Relaxed point defects in Zn3In2F8 (C2/m)

Each is one defect in a periodic cell, named by the atoms that it adds and removes. Nearby atoms may have rearranged, and its site needn't be the most stable one. Unless it was free, the lattice is the bulk crystal's, which may come from another functional.

In in place of one Zn atom (F40In11Zn14, charge +1), relaxed in r2SCAN+rVV10:
65
Lattice="-8.8305 -3.0336 4.899 3.6526 -3.0336 9.9644 -7.1046 9.1008 -0.0555" pbc="T T T"
F -1.327 1.447 0.454
In -4.616 6.033 0.775
F -6.696 3.017 1.935
F -6.618 6.04 2.105
Zn -7.965 4.562 2.408
Zn -7.996 7.444 2.411
F -9.344 6.017 2.722
F -2.235 3.118 2.77
F -2.145 -0.01 2.976
In -11.334 6.009 4.08
In -4.302 3.058 4.244
F -7.565 -1.601 4.422
F -0.441 -1.46 4.41
F -7.513 1.574 4.387
F -7.513 4.504 4.378
Zn -8.811 3.048 4.889
Zn -1.743 -0.072 5.021
F -2.99 1.45 5.441
F -10.098 1.562 5.418
F -10.129 4.492 5.408
F -3.031 4.616 5.435
F -3.065 -1.496 5.472
In -6.243 0.003 5.587
In -6.359 6.068 5.74
F -8.431 -3.062 6.871
F -8.396 3.09 6.888
F -1.326 -0.023 6.982
F -8.307 0.079 7.089
F -8.347 6.103 7.071
In -9.689 -1.441 7.378
Zn -9.684 1.604 7.374
Zn -2.58 1.56 7.436
Zn -2.577 4.491 7.398
Zn -9.681 4.64 7.376
Zn -2.628 -1.566 7.454
F -3.938 3.027 7.679
F -3.961 -3.035 7.75
F -3.865 0.013 7.903
F -10.964 3.093 7.86
F -3.854 6.049 7.877
In -5.929 3.007 9.042
In -5.923 -3.038 9.103
F -9.27 1.568 9.333
F -9.232 -1.593 9.403
F -2.16 -1.47 9.413
F -2.149 1.456 9.402
F -9.236 4.504 9.35
Zn -3.456 5.988 9.84
Zn -3.459 0 9.902
Zn -10.559 3.06 9.854
F -4.76 -1.466 10.412
F -4.763 1.461 10.408
F -11.85 4.521 10.368
F -4.781 4.613 10.434
In -0.996 -3.025 10.739
In -8.038 0.123 10.786
F -10.152 3.024 11.846
F -10.057 -0.01 12.024
F -2.95 -3.051 12.132
Zn -4.306 -4.515 12.395
Zn -4.303 -1.575 12.376
F -5.655 -3.041 12.681
F -5.582 -0.021 12.867
In -7.675 -2.913 13.918
F -10.987 1.513 14.279

In in place of one Zn atom (F40In11Zn14, charge -1), loosely relaxed in r2SCAN+rVV10:
65
Lattice="-8.8305 -3.0336 4.899 3.6526 -3.0336 9.9644 -7.1046 9.1008 -0.0555" pbc="T T T"
F -6.742 2.98 1.924
F -6.624 5.983 2.062
Zn -7.991 4.551 2.393
Zn -7.965 7.457 2.403
F -2.783 3.614 2.7
F -9.321 6.01 2.748
F -2.086 -0.18 3.111
In -11.266 6.181 4.137
In -4.255 2.951 4.239
F -7.578 1.551 4.328
F -7.761 -1.553 4.393
F -0.253 -1.591 4.43
F -7.517 4.451 4.357
Zn -8.835 3.034 4.914
Zn -1.446 -0.069 5.039
F -2.727 1.479 5.438
F -10.128 1.597 5.402
F -10.103 4.568 5.382
F -2.827 -1.496 5.502
In -6.269 0.013 5.53
F -3.081 4.608 5.451
In -13.467 3.132 5.647
In -6.301 5.92 5.735
F -8.43 -3.218 6.759
F -8.453 3.12 6.89
F -1.216 -0.043 7.073
F -7.787 0.612 7.057
F -8.258 6.049 7.155
In -9.636 -1.274 7.433
Zn -9.708 1.418 7.378
Zn -2.48 1.548 7.433
Zn -2.622 4.487 7.396
Zn -9.671 4.624 7.387
Zn -2.494 -1.569 7.483
F -3.884 -2.987 7.72
F -3.917 2.951 7.65
F -10.941 3.134 7.843
F -3.951 6.007 7.824
F -3.779 -0.002 7.892
In -5.951 -3.033 8.964
In -5.968 2.93 8.963
In 1.072 0.105 9.133
F -2.136 1.471 9.429
F -9.326 1.591 9.364
F -9.275 4.528 9.403
F -2.118 -1.479 9.471
F -8.796 -1.793 9.816
Zn -10.623 3.057 9.824
Zn -3.656 6.009 9.84
Zn -3.443 -0.008 9.892
F 2.02 -1.75 10.186
F -11.95 4.496 10.334
F -4.798 -1.459 10.359
F -4.774 1.427 10.38
F -4.88 4.488 10.398
In -8.017 0.179 10.788
In -1.021 -3.091 10.872
F -10.233 3.054 11.836
F -3.075 -3.075 12.09
F -10.017 0.045 12.115
Zn -4.407 -1.59 12.346
Zn -4.443 -4.529 12.378
F -5.787 -3.034 12.598
F -5.621 -0.01 12.863
F -11.108 1.555 14.261
